Relaxed structures from a DFT study of the aqueous cleavage of the Si-N bond of Si(OSiH3)2(OH)-NHSiH3 (a cluster model of silicon oxynitride) by HF2⁻; 3 further explicit waters

They can include metastable forms and fragments. Learned potentials proposed many of the starting structures.

The reactants' complex (2 F, 18 H, 1 N, 6 O and 4 Si atoms, charge -1, singlet), relaxed in B3LYP-D4 in a continuum of water:
31
pbc="F F F"
O -0.697 -2.041 -0.258
Si -0.375 -0.793 0.725
O 1.237 -0.423 0.699
Si 2.541 -0.657 1.694
O -0.662 -1.273 2.257
Si -1.574 -1.108 3.615
N -1.267 0.595 0.307
Si -1.218 2.139 1.084
F -2.056 0.85 -2.531
F -0.367 2.39 -2.671
O 1.825 1.185 -1.629
O 1.779 -0.87 -3.431
O -0.843 -1.522 -2.838
H -0.738 -1.88 -1.25
H 2.356 0.092 2.959
H 3.731 -0.149 0.976
H 2.705 -2.1 1.994
H -1.978 -2.456 4.079
H -0.766 -0.443 4.664
H -2.78 -0.295 3.327
H -1.695 0.585 -0.628
H -0.811 1.916 2.494
H -2.556 2.779 1.046
H -0.246 3.083 0.472
H -1.188 1.663 -2.614
H 1.576 0.735 -0.799
H 1.016 1.658 -1.928
H 1.88 -0.135 -2.773
H 2.389 -1.562 -3.132
H -1.306 -0.651 -2.808
H 0.086 -1.313 -3.104

The products' complex (2 F, 18 H, 1 N, 6 O and 4 Si atoms, charge -1, singlet), relaxed in B3LYP-D4 in a continuum of water:
31
pbc="F F F"
O 0.351 2.043 -0.942
Si -1.094 1.679 -0.368
O -1.082 1.718 1.247
Si -1.782 2.092 2.693
O -1.646 0.262 -0.909
Si -2.552 -1.092 -0.644
N 2.068 0.436 1.326
Si 1.032 -0.708 2.124
F 1.401 0.871 -2.807
F -2.159 2.8 -0.838
O 0.051 -1.303 -3.567
O 1.213 -2.863 -1.462
O 2.824 -0.681 -1.186
H 0.776 1.547 -1.752
H -2.781 3.168 2.492
H -2.446 0.887 3.239
H -0.721 2.551 3.616
H -3.624 -1.146 -1.664
H -1.687 -2.285 -0.758
H -3.148 -1.029 0.712
H 1.624 1.27 0.935
H 1.895 -1.82 2.592
H 0.051 -1.219 1.14
H 0.284 -0.18 3.297
H 0.363 -1.938 -2.888
H 0.517 -0.466 -3.324
H 0.576 -2.833 -0.732
H 1.823 -2.096 -1.296
H 2.62 -0.299 -0.295
H 2.904 0.72 1.839
H 2.349 -0.086 -1.82

An intermediate (2 F, 18 H, 1 N, 6 O and 4 Si atoms, charge -1, singlet), relaxed in B3LYP-D4 in a continuum of water:
31
pbc="F F F"
O 0.091 0.603 -1.979
Si -0.575 0.796 -0.495
O -0.038 1.946 0.586
Si -0.48 3.474 1.008
O -1.737 -0.292 0.024
Si -3.328 -0.094 0.431
N 0.779 -0.382 0.373
Si 0.726 -0.387 2.169
F 2.101 -0.891 -2.531
F -1.767 1.863 -1.11
O 1.354 -3.129 -1.491
O -1.328 -3.049 -0.769
O 3.478 0.269 -0.676
H 0.872 0.002 -2.152
H 0.424 3.895 2.106
H -0.328 4.414 -0.129
H -1.88 3.515 1.495
H -4.18 0.068 -0.771
H -3.736 -1.324 1.149
H -3.497 1.077 1.323
H 0.708 -1.336 0.002
H 1.136 -1.737 2.62
H -0.639 -0.099 2.646
H 1.691 0.62 2.65
H 1.971 -3.32 -0.769
H 1.683 -2.276 -1.901
H -1.461 -2.123 -0.492
H -0.377 -3.092 -1.024
H 3.043 -0.156 -1.467
H 1.722 -0.059 0.085
H 3.573 1.204 -0.911
